Relaxed surfaces of LiAgAl2S4 (I-4)

Miller indices refer to the conventional cell with roughly a = 5.7 Å, c = 10.0 Å. A slab's termination, or an adsorbate's site, needn't be the most stable one. Unless it was free, the lattice is the bulk crystal's, which may come from another functional.

A (101) slab (3 Ag, 6 Al, 3 Li and 12 S atoms), relaxed in r2SCAN with the first 8 atoms held:
24
Lattice="5.653 0 0 -2.8265 5.8653 0 0 0 28.4804" pbc="T T F"
S -1.457 3.446 12.153
Al 0 1.779 12.612
S 1.621 5.856 13.291
Al 2.827 4.03 13.85
S 1.457 2.284 14.266
Li 2.827 0.417 15.089
S -1.621 4.536 15.691
Ag 0 2.668 16.327
S 1.531 0.398 7.281
S -1.234 2.657 8.231
Al -0.294 4.634 8.281
Al 0.068 0.94 8.851
S 1.616 4.942 9.338
Li 2.879 2.985 10.101
S 1.214 1.363 10.767
Ag 0.05 5.356 11.311
S 4.194 0.74 17.123
Al 2.806 4.916 17.551
S 1.607 3.134 18.268
Al 2.895 1.357 18.898
S -1.278 5.365 19.155
Li -0.232 3.362 19.924
Ag -0.138 0.443 20.504
S 3.738 1.909 20.86

A (100) slab (4 Ag, 8 Al, 4 Li and 16 S atoms), relaxed in r2SCAN:
32
Lattice="5.653 0 0 0 10.2785 0 0 0 25.7937" pbc="T T F"
S 1.04 3.52 7.097
S 4.412 6.341 7.468
Li 0.051 1.877 8.402
Al 0.177 4.958 8.49
Ag 2.741 3.152 8.733
Al 3.307 7.201 9.09
S 1.535 6.202 9.947
S 4.054 9.12 9.88
S 4.613 3.742 10.123
S 1.414 1.177 10.311
Ag 5.556 7.648 11.309
Li 2.851 4.849 11.546
Al 2.828 10.163 11.467
Al 0.04 2.382 11.588
S 4.252 1.103 12.765
S 1.606 8.859 12.834
S 1.221 3.719 12.96
S 4.228 6.242 13.029
Al 2.786 7.521 14.206
Li 5.629 9.989 14.248
Al 5.652 5.024 14.327
Ag 2.923 2.509 14.485
S 1.413 6.316 15.483
S 3.867 8.882 15.67
S 1.292 1.063 15.847
S 4.426 3.98 15.914
Al 5.173 2.061 16.704
Ag 0.086 8.292 17.061
Al 2.649 10.097 17.303
Li 2.776 7.016 17.391
S 4.068 1.202 18.326
S 1.787 8.66 18.697

A (101) slab (3 Ag, 6 Al, 3 Li and 12 S atoms), relaxed in r2SCAN with the first 8 atoms held:
24
Lattice="5.653 0 0 -2.8265 5.8653 0 0 0 28.437" pbc="T T F"
Li 2.827 3.141 12.153
S 1.205 1.395 12.756
Ag 0 5.393 13.392
S -1.457 3.446 14.171
Al 0 1.779 14.63
S 1.621 5.856 15.309
Al 2.827 4.03 15.868
S 1.457 2.284 16.284
S 0.966 4.078 7.621
Li 2.794 5.43 7.6
Ag 2.531 2.629 8.818
S 1.415 0.331 9.257
Al 0.059 4.477 9.588
S -1.187 2.705 10.341
Al -0.01 0.862 10.928
S 1.445 4.99 11.327
Li 2.803 0.374 17.024
S -1.648 4.539 17.724
Ag 0.07 2.752 18.411
S 4.185 0.773 19.017
Al 2.799 4.932 19.623
Al 2.433 1.225 20.278
S 1.563 3.227 20.409
S -1.488 5.522 21.264

A (102) slab (6 Ag, 12 Al, 6 Li and 24 S atoms), relaxed in r2SCAN with the first 16 atoms held:
48
Lattice="5.653 0 0 0 15.2799 0 0 0 24.1863" pbc="T T F"
S 1.457 3.399 11.003
Li 2.827 1.366 11.176
Al 2.827 5.186 11.176
S 1.621 7.094 11.239
Al 2.827 9.006 11.176
Ag 2.827 12.826 11.176
S 1.205 14.798 11.18
S 1.369 10.732 11.282
S 4.284 8.948 12.904
Ag 0 3.094 13.077
S 4.032 5.067 13.081
Li 0 6.914 13.077
Al 0 10.734 13.077
S 4.448 12.642 13.14
Al 0 14.554 13.077
S 4.196 1 13.184
S 1.527 7.525 6.875
S 1.008 3.699 7.222
S 1.534 11.191 7.357
Li 2.582 5.433 7.516
S 1.398 14.842 7.512
Al 2.415 9.196 7.809
Ag 2.534 1.945 7.858
Al 2.462 13.041 8.101
Ag 0.266 7.194 9.007
S 4.385 13.071 9.144
Al 0.06 3.511 9.167
S 4.058 9.179 9.299
Li 5.616 11.009 9.262
Al 0.006 14.995 9.269
S 4.45 1.572 9.353
S 4.228 5.246 9.402
S 1.45 14.486 14.807
S 1.595 2.885 15.036
Al 2.807 4.734 14.955
S 1.443 6.612 15.044
S 1.236 10.521 14.965
Al 2.901 0.97 15.088
Ag 3.045 8.643 15.135
Li 2.843 12.542 15.176
Al 5.324 6.61 16.328
Al 5.237 10.44 16.445
Ag 5.182 14.172 16.474
Li 5.425 2.651 16.624
S 4.174 4.825 16.761
S 3.913 0.945 16.998
S 4.546 8.455 17.225
S 4.101 12.052 17.179
